Relaxed structures: P4/nmm LaCuOS(101) on F-43m BN(110)

2 cells of LaCuOS(101) on 8 of BN(110), with [010] along [1-1-4]; the film is strained by +3.8% and −4.1% in the plane and +0.4% along its normal. The learned potential PET-MAD placed the film on the substrate, for up to three pairs of terminations. DFT then relaxed up to 6 Å on each side of the interface, with the rest of the substrate held and the rest of the film rigid, and the same atoms of each slab alone.

The strained slab of P4/nmm LaCuOS(101) alone (24 Cu, 24 La, 24 O and 24 S atoms), relaxed in r2SCAN+rVV10:
96
Lattice="2.5531 7.2211 0 -10.2122 0 0 0 0 34.56" pbc="T T F"
S -0.217 1.299 6.975
S 1.06 4.905 6.976
O -5.829 3.587 7.257
O -4.553 7.199 7.257
La -7.567 2.174 7.75
La -6.29 5.784 7.75
Cu -0.332 3.357 7.806
Cu 0.946 6.967 7.792
La -4.022 2.925 8.631
La -2.746 6.536 8.632
O -5.739 1.508 9.117
O -4.463 5.118 9.117
Cu -0.468 1.39 9.341
Cu 0.806 5.014 9.344
S -2.506 0.255 9.84
S -1.232 3.868 9.844
S -8.79 0.696 10.438
S -7.516 4.305 10.437
O -4.322 3.019 10.923
O -3.046 6.63 10.923
Cu 0.789 2.965 10.981
Cu 2.072 6.574 10.989
La -6.073 1.623 11.526
La -4.796 5.233 11.527
La -2.437 2.296 12.218
La -1.161 5.907 12.218
Cu -9.256 0.899 12.778
O -4.193 0.893 12.786
Cu -7.979 4.51 12.778
O -2.916 4.504 12.786
S 0.406 3.152 13.353
S 1.683 6.763 13.353
S -7.296 0.095 13.995
S -6.02 3.706 13.995
Cu -7.843 2.34 14.57
O -2.7 2.36 14.563
Cu -6.567 5.95 14.57
O -1.423 5.97 14.563
La -4.458 0.959 15.134
La -3.182 4.57 15.134
La -0.83 1.646 15.822
La 0.447 5.257 15.822
Cu -7.648 0.25 16.381
O -2.585 0.244 16.389
Cu -6.372 3.86 16.381
O -1.309 3.855 16.389
S -8.198 2.502 16.956
S -6.922 6.113 16.956
S -4.412 3.056 17.598
S -3.136 6.667 17.598
Cu -6.236 1.69 18.174
O -1.092 1.71 18.166
Cu -4.959 5.301 18.174
O 0.185 5.321 18.166
La -2.851 0.31 18.737
La -1.574 3.92 18.737
La -9.434 0.997 19.425
La -8.158 4.607 19.425
Cu -4.764 3.211 19.984
O 0.299 3.205 19.992
Cu -3.487 6.821 19.984
O 1.575 6.816 19.992
S -6.59 1.853 20.559
S -5.314 5.463 20.559
S -2.804 2.407 21.201
S -1.528 6.017 21.201
Cu -4.628 1.04 21.777
O -9.697 1.06 21.769
O -8.42 4.671 21.769
Cu -3.352 4.651 21.777
La 0.033 3.271 22.34
La 1.31 6.881 22.34
La -7.831 0.343 23.02
La -6.554 3.953 23.02
O -8.297 2.552 23.622
Cu -3.209 2.575 23.552
O -7.021 6.163 23.622
Cu -1.933 6.186 23.552
S -5.095 1.245 24.125
S -3.818 4.855 24.125
S -1.187 1.736 24.69
S 0.089 5.346 24.69
Cu -3.16 0.48 25.188
Cu -1.883 4.09 25.188
O -8.161 0.452 25.419
O -6.884 4.063 25.419
La -8.59 2.637 25.926
La -7.314 6.248 25.926
La -5.026 3.389 26.739
La -3.749 6.999 26.739
Cu -2.052 2.148 26.791
Cu -0.776 5.759 26.791
O -6.753 1.967 27.244
O -5.476 5.577 27.244
S -3.463 0.614 27.581
S -2.186 4.225 27.581

The interface (88 B, 24 Cu, 24 La, 88 N, 24 O and 24 S atoms), relaxed in r2SCAN+rVV10:
272
Lattice="2.5531 7.2211 0 -10.2122 0 0 0 0 50.4" pbc="T T F"
N -8.936 2.765 7.195
N -6.383 2.765 7.195
N -3.83 2.765 7.195
N -1.277 2.765 7.195
N -6.383 6.375 7.195
N -3.83 6.375 7.195
N -1.277 6.375 7.195
N 1.276 6.375 7.195
B -7.66 3.421 7.414
B -5.107 3.421 7.414
B -2.554 3.421 7.414
B -0.001 3.421 7.414
B -7.66 7.031 7.414
B -5.107 7.031 7.414
B -2.554 7.031 7.414
B -0.001 7.031 7.414
N -7.659 0.923 8.435
N -5.106 0.923 8.435
N -2.553 0.923 8.435
N 0 0.923 8.435
B -8.936 1.801 8.417
B -6.383 1.801 8.417
B -3.83 1.801 8.417
B -1.277 1.801 8.417
N -7.659 4.534 8.435
N -5.106 4.534 8.435
N -2.553 4.534 8.435
N 0 4.534 8.435
B -6.383 5.412 8.417
B -3.83 5.412 8.417
B -1.277 5.412 8.417
B 1.276 5.412 8.417
N -8.936 2.706 9.742
N -6.383 2.706 9.742
N -3.83 2.706 9.742
N -1.277 2.706 9.742
N -6.383 6.317 9.742
N -3.83 6.317 9.742
N -1.277 6.317 9.742
N 1.276 6.317 9.742
B -7.659 3.607 9.759
B -5.106 3.607 9.759
B -2.553 3.607 9.759
B 0 3.607 9.759
B -7.659 7.217 9.759
B -5.106 7.217 9.759
B -2.553 7.217 9.759
B 0 7.217 9.759
N -7.659 0.903 11.011
N -5.106 0.903 11.011
N -2.553 0.903 11.011
N 0 0.903 11.011
B -8.936 1.805 11.011
B -6.383 1.805 11.011
B -3.83 1.805 11.011
B -1.276 1.805 11.011
N -7.659 4.513 11.011
N -5.106 4.513 11.011
N -2.553 4.513 11.011
N 0 4.513 11.011
B -6.383 5.416 11.011
B -3.83 5.416 11.011
B -1.277 5.416 11.011
B 1.276 5.416 11.011
B -7.659 0 12.287
B -5.106 0 12.287
B -2.553 0 12.287
B 0 0 12.287
N -8.936 2.708 12.287
N -6.383 2.708 12.287
N -3.83 2.708 12.287
N -1.277 2.708 12.287
B -7.659 3.611 12.287
B -5.106 3.611 12.287
B -2.553 3.611 12.287
B 0 3.611 12.287
N -6.383 6.319 12.287
N -3.83 6.319 12.287
N -1.277 6.319 12.287
N 1.276 6.319 12.287
N -7.659 0.903 13.564
N -5.106 0.903 13.564
N -2.553 0.903 13.564
N 0 0.903 13.564
B -8.936 1.805 13.564
B -6.383 1.805 13.564
B -3.83 1.805 13.564
B -1.276 1.805 13.564
N -7.659 4.513 13.564
N -5.106 4.513 13.564
N -2.553 4.513 13.564
N 0 4.513 13.564
B -6.383 5.416 13.564
B -3.83 5.416 13.564
B -1.277 5.416 13.564
B 1.276 5.416 13.564
B -7.659 0 14.84
B -5.106 0 14.84
B -2.553 0 14.84
B 0 0 14.84
N -8.936 2.708 14.84
N -6.383 2.708 14.84
N -3.83 2.708 14.84
N -1.277 2.708 14.84
B -7.659 3.611 14.84
B -5.106 3.611 14.84
B -2.553 3.611 14.84
B 0 3.611 14.84
N -6.383 6.319 14.84
N -3.83 6.319 14.84
N -1.277 6.319 14.84
N 1.276 6.319 14.84
N -7.659 0.903 16.117
N -5.106 0.903 16.117
N -2.553 0.903 16.117
N 0 0.903 16.117
B -8.936 1.805 16.117
B -6.383 1.805 16.117
B -3.83 1.805 16.117
B -1.276 1.805 16.117
N -7.659 4.513 16.117
N -5.106 4.513 16.117
N -2.553 4.513 16.117
N 0 4.513 16.117
B -6.383 5.416 16.117
B -3.83 5.416 16.117
B -1.277 5.416 16.117
B 1.276 5.416 16.117
N -8.936 2.709 17.387
N -6.378 2.705 17.389
N -3.833 2.7 17.389
N -1.277 2.702 17.391
B -7.66 3.603 17.376
B -5.101 3.602 17.374
B -2.553 3.6 17.382
B -0.005 3.602 17.379
N -6.384 6.315 17.386
N -3.828 6.315 17.387
N -1.278 6.311 17.389
N 1.271 6.315 17.39
B -5.104 7.21 17.368
B -2.548 7.209 17.376
B -0.005 7.212 17.379
B 2.545 7.214 17.379
N -7.66 0.923 18.683
N -5.112 0.906 18.698
N -2.557 0.911 18.696
N -0.003 0.92 18.699
B -8.94 1.8 18.708
B -6.379 1.793 18.703
B -3.831 1.785 18.723
B -1.285 1.795 18.729
N -7.663 4.531 18.69
N -5.106 4.523 18.692
N -2.555 4.522 18.707
N 0 4.518 18.7
B -6.385 5.402 18.697
B -3.828 5.4 18.712
B -1.277 5.4 18.728
B 1.268 5.407 18.725
B -5.095 3.414 19.72
B -2.553 3.416 19.744
B -0.01 3.418 19.748
B -7.668 3.451 19.729
B -7.675 7.046 19.737
B -5.109 7.038 19.692
B -2.552 7.028 19.744
B -0.002 7.035 19.745
N -8.928 2.754 19.941
N -6.389 2.761 19.946
N -3.832 2.752 19.932
N -1.279 2.751 19.946
N -6.387 6.365 19.918
N -3.848 6.371 19.942
N -1.28 6.368 19.938
N 1.277 6.371 19.937
La -7.43 1.96 22.471
La -6.066 5.55 22.512
O -7.803 4.144 22.613
O -9.115 0.505 22.715
Cu -4.175 0.718 23.543
S -4.672 2.915 23.502
Cu -2.913 4.305 23.56
S -3.372 6.529 23.552
S -0.921 3.488 24.265
S 0.352 7.092 24.267
O -7.901 2.159 24.685
O -6.624 5.737 24.703
Cu -2.609 2.087 24.969
Cu -1.363 5.713 24.965
La -9.688 0.757 25.136
La -8.416 4.377 25.159
La -6.063 1.46 26.077
La -4.78 5.066 26.089
O -7.862 0.073 26.564
Cu -2.639 0.076 26.619
O -6.59 3.682 26.572
Cu -1.362 3.692 26.617
S -3.258 2.37 27.224
S -1.98 5.98 27.233
S 0.525 2.895 27.809
S 1.802 6.505 27.809
O -6.367 1.549 28.377
Cu -1.298 1.529 28.384
Cu -0.022 5.139 28.384
O -5.09 5.159 28.377
La -8.126 0.148 28.948
La -6.849 3.759 28.948
La -4.497 0.836 29.635
La -3.22 4.446 29.635
O -4.976 3.044 30.203
Cu 0.174 3.05 30.195
O -3.699 6.654 30.203
Cu 1.45 6.66 30.195
S -1.653 1.692 30.77
S -0.376 5.302 30.77
S -8.079 2.245 31.412
S -6.803 5.856 31.412
O -4.759 0.899 31.98
Cu 0.309 0.879 31.988
O -3.483 4.51 31.98
Cu 1.586 4.49 31.988
La -5.241 3.109 32.551
La -3.965 6.72 32.551
La -2.889 0.186 33.239
La -1.613 3.796 33.239
Cu -8.431 2.4 33.798
O -3.368 2.394 33.806
Cu -7.154 6.011 33.798
O -2.092 6.005 33.806
S -0.045 1.042 34.373
S 1.231 4.653 34.373
S -6.471 1.596 35.015
S -5.195 5.206 35.015
Cu -8.295 0.23 35.591
O -3.151 0.249 35.583
Cu -7.019 3.84 35.591
O -1.875 3.86 35.583
La -3.634 2.46 36.154
La -2.357 6.07 36.154
La -0.005 3.147 36.842
La 1.272 6.758 36.842
O -1.761 1.745 37.409
Cu -6.823 1.75 37.401
Cu -5.547 5.361 37.401
O -0.484 5.355 37.409
S -8.65 0.393 37.976
S -7.373 4.003 37.976
S -4.849 0.923 38.543
S -3.572 4.534 38.543
Cu -5.468 3.213 39.124
Cu -4.191 6.824 39.124
O -0.261 3.219 39.214
O 1.015 6.829 39.214
La -2.063 1.832 39.693
La -0.787 5.442 39.693
La -8.616 2.521 40.595
La -7.34 6.132 40.595
Cu -5.519 1.22 40.764
Cu -4.243 4.83 40.764
O -0.213 1.148 41.074
O 1.063 4.759 41.074
S -5.93 3.424 41.485
S -4.653 7.035 41.485
Cu -3.924 2.594 42.185
Cu -2.647 6.204 42.185
S -3.424 0.375 42.306
S -2.147 3.985 42.306
O -9.219 2.76 43.058
O -7.943 6.371 43.058
La -0.693 1.326 43.236
La 0.584 4.936 43.236

The strained slab of P4/nmm LaCuOS(101) alone (24 Cu, 24 La, 24 O and 24 S atoms), relaxed in r2SCAN+rVV10:
96
Lattice="2.5531 7.2211 0 -10.2122 0 0 0 0 34.56" pbc="T T F"
La -7.387 1.868 6.911
La -6.11 5.479 6.911
O -9.079 0.436 7.079
O -7.803 4.047 7.079
S -4.658 2.816 7.84
S -3.381 6.426 7.84
Cu -4.171 0.603 7.973
Cu -2.894 4.213 7.973
S -0.902 3.38 8.682
S 0.374 6.991 8.682
O -7.869 2.047 9.069
O -6.592 5.658 9.069
Cu -2.589 1.98 9.391
Cu -1.313 5.591 9.391
La -9.678 0.674 9.561
La -8.402 4.285 9.561
La -6.02 1.359 10.474
La -4.744 4.97 10.474
O -6.556 3.588 10.945
O -5.28 7.198 10.945
Cu -1.34 3.59 11.035
Cu -0.063 7.201 11.035
S -3.25 2.286 11.623
S -1.974 5.896 11.623
S 0.556 2.801 12.196
S 1.832 6.412 12.196
Cu -1.268 1.435 12.771
O -6.336 1.455 12.764
Cu 0.009 5.046 12.771
O -5.06 5.066 12.764
La -8.095 0.055 13.335
La -6.819 3.666 13.335
La -4.466 0.742 14.022
La -3.19 4.353 14.022
O -4.945 2.95 14.589
Cu 0.204 2.956 14.582
O -3.669 6.561 14.589
Cu 1.481 6.567 14.582
S -1.623 1.598 15.157
S -0.346 5.209 15.157
S -8.049 2.152 15.799
S -6.772 5.762 15.799
Cu -9.872 0.786 16.374
O -4.729 0.806 16.367
Cu -8.596 4.396 16.374
O -3.452 4.416 16.367
La -5.211 3.016 16.938
La -3.934 6.627 16.938
La -2.859 0.092 17.625
La -1.582 3.703 17.625
Cu -8.4 2.307 18.185
O -3.338 2.301 18.193
Cu -7.124 5.917 18.185
O -2.061 5.911 18.193
S -0.015 0.949 18.76
S 1.262 4.559 18.76
S -6.441 1.502 19.402
S -5.165 5.113 19.402
Cu -8.265 0.136 19.977
O -3.121 0.156 19.97
Cu -6.988 3.747 19.977
O -1.845 3.767 19.97
La -3.603 2.366 20.541
La -2.327 5.977 20.541
La 0.025 3.053 21.229
La 1.302 6.664 21.229
Cu -6.793 1.657 21.788
O -1.73 1.651 21.796
Cu -5.516 5.267 21.788
O -0.454 5.261 21.796
S -8.62 0.299 22.363
S -7.343 3.91 22.363
S -4.819 0.83 22.93
S -3.542 4.441 22.93
Cu -5.437 3.12 23.511
Cu -4.161 6.731 23.511
O -0.231 3.125 23.601
O 1.046 6.736 23.601
La -2.033 1.738 24.08
La -0.757 5.349 24.08
La -8.586 2.427 24.982
La -7.309 6.038 24.982
Cu -5.489 1.126 25.151
Cu -4.212 4.737 25.151
O -0.183 1.055 25.46
O 1.094 4.665 25.46
S -5.899 3.331 25.872
S -4.623 6.941 25.872
Cu -3.893 2.5 26.572
Cu -2.617 6.111 26.572
S -3.393 0.281 26.693
S -2.117 3.892 26.693
O -9.189 2.667 27.445
O -7.912 6.277 27.445
La -0.662 1.232 27.623
La 0.614 4.843 27.623
